Relaxed point defects in CaTeV2O8Cs6 (P-3m1)

Each is one defect in a periodic cell, named by the atoms that it adds and removes. Nearby atoms may have rearranged, and its site needn't be the most stable one. Unless it was free, the lattice is the bulk crystal's, which may come from another functional.

N in place of one O atom (Ca3Cs18NO23Te3V6, charge -1), loosely relaxed in r2SCAN:
54
Lattice="9.2431 5.3365 0 0 10.673 0 0 0 15.7514" pbc="T T T"
Ca 0.001 0.022 0.025
Ca 3.059 5.323 0.027
Ca 6.182 10.66 0.026
O 0 1.88 1.37
O 1.453 4.397 1.376
O 4.75 4.372 1.414
O 7.573 4.372 1.414
O 3.08 7.264 1.414
O 1.668 9.707 1.417
O 4.491 9.71 1.414
O 7.792 9.73 1.37
O 6.16 12.6 1.416
Cs 3.063 1.787 1.497
Cs 0 7.095 1.497
Cs 6.178 7.124 1.497
V 0 3.556 2
V 6.161 3.558 2.008
V 3.081 8.893 2.008
O 6.16 3.562 3.71
O 3.081 8.894 3.71
N 9.235 8.891 3.685
Cs 2.911 5.236 3.779
Cs 9.24 5.536 3.779
Cs 6.338 10.565 3.781
Cs 3.082 8.895 6.545
Cs 6.164 14.229 6.546
Cs 0.002 3.554 6.596
Te 3.103 5.346 7.915
Te 0.001 10.652 7.914
Te 6.146 10.682 7.913
Cs 3.069 1.787 9.181
Cs 0 7.1 9.182
Cs 6.172 7.121 9.18
Cs -0.001 -0.001 11.96
Cs 3.08 5.336 11.961
O 0 7.125 12.03
O 6.148 7.106 12.031
Cs 6.162 10.673 11.961
O 3.096 12.444 12.03
V 0 7.119 13.737
V 6.156 7.111 13.737
V 3.087 12.447 13.737
O 3.093 3.409 14.311
O 1.419 6.307 14.309
O 4.744 6.294 14.321
O 7.571 6.288 14.308
O 6.153 8.745 14.311
O 0.002 8.752 14.318
Cs 3.081 8.893 14.325
O 1.674 11.623 14.309
O 4.5 11.631 14.318
O 7.825 11.643 14.312
Cs 6.162 14.229 14.325
Cs 0.001 3.556 14.377

N in place of one O atom (Ca3Cs18NO23Te3V6, charge +1), loosely relaxed in r2SCAN:
54
Lattice="9.2431 5.3365 0 0 10.673 0 0 0 15.7514" pbc="T T T"
Ca 3.085 5.338 0
Ca 0 10.667 -0.001
Ca 6.157 10.675 0.001
O 0 1.897 1.391
O 1.439 4.39 1.399
O 4.747 4.373 1.42
O 7.574 4.375 1.42
O 3.079 7.261 1.421
O 1.666 9.71 1.421
O 4.494 9.711 1.419
O 7.803 9.726 1.407
O 6.161 12.596 1.422
Cs -0.001 7.12 1.475
Cs 6.157 7.112 1.475
Cs 3.085 12.449 1.472
V 0 3.557 1.964
V 6.161 3.557 2.003
V 3.08 8.894 2.002
N 0.003 3.546 3.7
O 6.157 3.56 3.71
O 3.08 8.898 3.71
Cs 0.001 0.075 3.761
Cs 3.019 5.297 3.763
Cs 6.214 10.638 3.765
Cs 6.151 3.57 6.505
Cs 3.066 8.896 6.504
Cs 9.214 8.904 6.598
Te -0.001 0.008 7.892
Te 3.072 5.33 7.888
Te 6.161 10.673 7.88
Cs 0.015 7.12 9.232
Cs 6.162 7.099 9.234
Cs 3.103 12.441 9.229
Cs 3.084 5.33 12.006
O 0.001 7.107 12.036
O 6.164 7.115 12.036
Cs 0.005 10.674 12.006
Cs 6.171 10.666 12.004
O 3.083 12.451 12.034
V 0.001 7.111 13.745
V 6.165 7.115 13.746
V 3.082 12.45 13.743
O 3.085 3.409 14.324
Cs 0.002 3.553 14.277
O 1.416 6.297 14.323
O 4.752 6.297 14.326
O 7.578 6.295 14.322
O 0.003 8.745 14.322
O 6.165 8.747 14.326
Cs 3.084 8.891 14.305
O 1.67 11.63 14.323
O 4.496 11.634 14.321
O 7.831 11.632 14.327
Cs 6.164 14.229 14.305

N in place of one O atom (Ca3Cs18NO23Te3V6, atomic moments summing to 0.6 μB), loosely relaxed in r2SCAN:
54
Lattice="9.2431 5.3365 0 0 10.673 0 0 0 15.7514" pbc="T T T"
Ca 3.071 5.323 0
Ca 6.164 10.671 -0.001
O 0.016 1.898 1.373
O 1.44 4.372 1.375
O 4.749 4.366 1.409
O 3.079 7.261 1.408
O 1.669 9.708 1.416
O 4.496 9.71 1.405
O 7.801 9.728 1.419
O 6.16 12.591 1.418
O 7.574 15.043 1.402
Cs 3.075 1.778 1.464
Cs 0.003 7.107 1.489
Cs 6.169 7.111 1.491
V 3.085 8.893 1.997
V 9.237 8.893 1.952
V 6.164 14.227 1.997
O 6.167 3.565 3.699
O 3.094 8.896 3.699
N 9.206 8.9 3.698
Cs 3.009 5.299 3.796
Cs 9.223 5.407 3.798
Cs 6.184 10.642 3.82
Cs 6.164 3.579 6.568
Cs 3.061 8.872 6.567
Cs 9.205 8.906 6.653
Te 3.078 5.331 7.885
Te 6.151 10.681 7.88
Te 9.239 16.003 7.886
Cs 0.003 7.134 9.175
Cs 6.138 7.1 9.179
Cs 3.093 12.443 9.161
Cs 3.1 5.341 11.927
Cs 0.001 10.658 11.927
Cs 6.163 10.673 11.931
O 6.149 7.113 12.042
O 3.098 12.439 12.024
O 9.234 12.457 12.039
V 0.001 7.114 13.743
V 6.162 7.113 13.746
V 3.091 12.444 13.728
O 3.09 3.407 14.303
Cs 0.011 3.549 14.269
O 1.42 6.296 14.31
O 4.753 6.295 14.339
O 7.581 6.293 14.312
O 0.005 8.745 14.332
O 6.169 8.748 14.325
Cs 3.085 8.889 14.289
O 1.674 11.626 14.304
O 4.503 11.63 14.32
O 7.831 11.629 14.326
Cs 6.166 14.229 14.29
Ca 0.006 0.008 15.749
